Relaxed crystal structures

Li2CoO2 (P-3m1), relaxed in r2SCAN+U:
{"group": "P-3m1", "cell": {"a": 3.122, "c": 5.065}, "sites": [["Co", "1a", 0, 0, 0], ["O", "2d", "1/3", "2/3", 0.2388], ["Li", "2d", "1/3", "2/3", 0.6399]]}

Li2CoO2 (P-3m1), relaxed in HSE06:
{"group": "P-3m1", "cell": {"a": 3.111, "c": 5.069}, "sites": [["Co", "1a", 0, 0, 0], ["O", "2d", "1/3", "2/3", 0.2385], ["Li", "2d", "1/3", "2/3", 0.6399]]}

Li2CoO2 (P42/nmc), relaxed in r2SCAN+U:
{"group": "P4_2/nmc", "origin": 1, "cell": {"a": 6.5, "c": 9.222}, "sites": [["Co", "8g", 0, 0.2256, 0.1071], ["Li", "8g", 0, 0.3004, 0.3757], ["Li", "8g", 0, 0.2306, 0.6358], ["O", "4c", 0, 0, 0.247], ["O", "4d", 0, 0.5, 0.2202], ["O", "8f", 0.2619, 0.2619, 0]]}

Li2CoO2 (I41/acd), relaxed in r2SCAN+U:
{"group": "I4_1/acd", "origin": 2, "cell": {"a": 9.2, "c": 18.411}, "sites": [["Co", "32g", 0.1057, 0.1357, 0.3201], ["Li", "32g", 0.1354, 0.1383, 0.1867], ["Li", "32g", 0.1277, 0.4, 0.1965], ["O", "16d", 0, 0.25, 0.2451], ["O", "16e", 0.2177, 0, 0.25], ["O", "32g", 0.2561, 0.2412, 0.3749]]}

Li4Co2(PO4)F5 (Cmc21), relaxed in r2SCAN+U:
{"group": "Cmc2_1", "cell": {"a": 9.245, "b": 4.988, "c": 14.387}, "sites": [["Li", "8b", 0.3182, 0.3041, 0.044], ["Li", "8b", 0.3285, 0.9698, 0.2363], ["Co", "4a", 0, 0.3229, 0.4033], ["Co", "4a", 0, 0.9649, 0.2311], ["P", "4a", 0, 0.2893, 0.0382], ["O", "4a", 0, -0.0071, 0.0046], ["O", "8b", 0.1326, 0.4449, -0.0006], ["O", "4a", 0, 0.2918, 0.1446], ["F", "8b", 0.325, 0.2981, 0.1692], ["F", "4a", 0, 0.6155, 0.3064], ["F", "8b", 0.3523, 0.6532, 0.3155]]}

Li22Co11O20F4 (C2), relaxed in r2SCAN+U:
{"group": "C2", "cell": {"a": 10.734, "b": 18.864, "c": 5.052, "beta": 90.24}, "sites": [["Co", "2a", 0, 0.168, 0], ["Co", "2a", 0, 0.3313, 0], ["Co", "2a", 0, 0.499, 0], ["Co", "2a", 0, 0.6667, 0], ["Co", "2a", 0, 0.8345, 0], ["Co", "4c", 0.2536, 0.0862, 0.0185], ["Co", "4c", 0.249, 0.2481, -0.0065], ["Co", "4c", 0.2512, 0.4123, 0.0201], ["F", "4c", 0.1723, -0.0016, 0.2737], ["O", "4c", 0.169, 0.1673, 0.2243], ["O", "4c", 0.1619, 0.3316, 0.2414], ["O", "4c", 0.1733, 0.5005, 0.2255], ["O", "4c", 0.1669, 0.6651, 0.2434], ["O", "4c", 0.1696, 0.8327, 0.2336], ["O", "4c", 0.416, 0.0816, 0.2444], ["O", "4c", 0.4168, 0.2485, 0.2376], ["O", "4c", 0.41, 0.4106, 0.2505], ["F", "4c", 0.4087, 0.5867, 0.2167], ["O", "4c", 0.4167, 0.7471, 0.2451], ["O", "4c", 0.4152, 0.9169, 0.2388], ["Li", "4c", 0.1424, 0.0018, 0.6635], ["Li", "4c", 0.1609, 0.16, 0.6061], ["Li", "4c", 0.1641, 0.3326, 0.6406], ["Li", "4c", 0.1666, 0.4979, 0.6234], ["Li", "4c", 0.1642, 0.6678, 0.6354], ["Li", "4c", 0.1678, 0.8303, 0.6299], ["Li", "4c", 0.4149, 0.0825, 0.6424], ["Li", "4c", 0.4171, 0.2499, 0.644], ["Li", "4c", 0.422, 0.4172, 0.6568], ["Li", "4c", 0.4156, 0.7485, 0.639], ["Li", "4c", 0.4171, 0.9157, 0.6428]]}

Li2CoO2 (Ibca), relaxed in r2SCAN+U:
{"group": "Ibca", "cell": {"a": 9.219, "b": 9.212, "c": 9.285}, "sites": [["Co", "16f", 0.3857, 0.1473, 0.3805], ["Li", "16f", 0.3865, 0.3886, 0.1543], ["Li", "16f", 0.1525, 0.377, 0.3928], ["O", "8b", 0.25, 0.25, 0.25], ["O", "8c", 0.9697, 0, 0.25], ["O", "8d", 0.25, 0.972, 0], ["O", "8e", 0, 0.25, 0.9752]]}

Li2MgO2 (Ibca), no spin, relaxed in r2SCAN+U:
{"group": "Ibca", "cell": {"a": 9.287, "b": 9.263, "c": 9.27}, "sites": [["Mg", "16f", 0.3805, 0.1436, 0.3787], ["Li", "16f", 0.3899, 0.3903, 0.1548], ["Li", "16f", 0.1523, 0.3739, 0.3974], ["O", "8b", 0.25, 0.25, 0.25], ["O", "8c", 0.9662, 0, 0.25], ["O", "8d", 0.25, 0.9704, 0], ["O", "8e", 0, 0.25, 0.9837]]}

Li2MgO2 (I41/acd), no spin, relaxed in r2SCAN+U:
{"group": "I4_1/acd", "origin": 2, "cell": {"a": 9.248, "c": 18.535}, "sites": [["Mg", "32g", 0.1091, 0.1301, 0.3168], ["Li", "32g", 0.1383, 0.145, 0.1853], ["Li", "32g", 0.1221, 0.4023, 0.1959], ["O", "16d", 0, 0.25, 0.2468], ["O", "16e", 0.2165, 0, 0.25], ["O", "32g", 0.2503, 0.2403, 0.3747]]}

CoO2 (Ia-3), relaxed in r2SCAN+U:
{"group": "Ia-3", "cell": {"a": 9.06}, "sites": [["Co", "16c", 0.1109, 0.1109, 0.1109], ["O", "8a", 0, 0, 0], ["O", "24d", 0.1878, 0, 0.25]]}
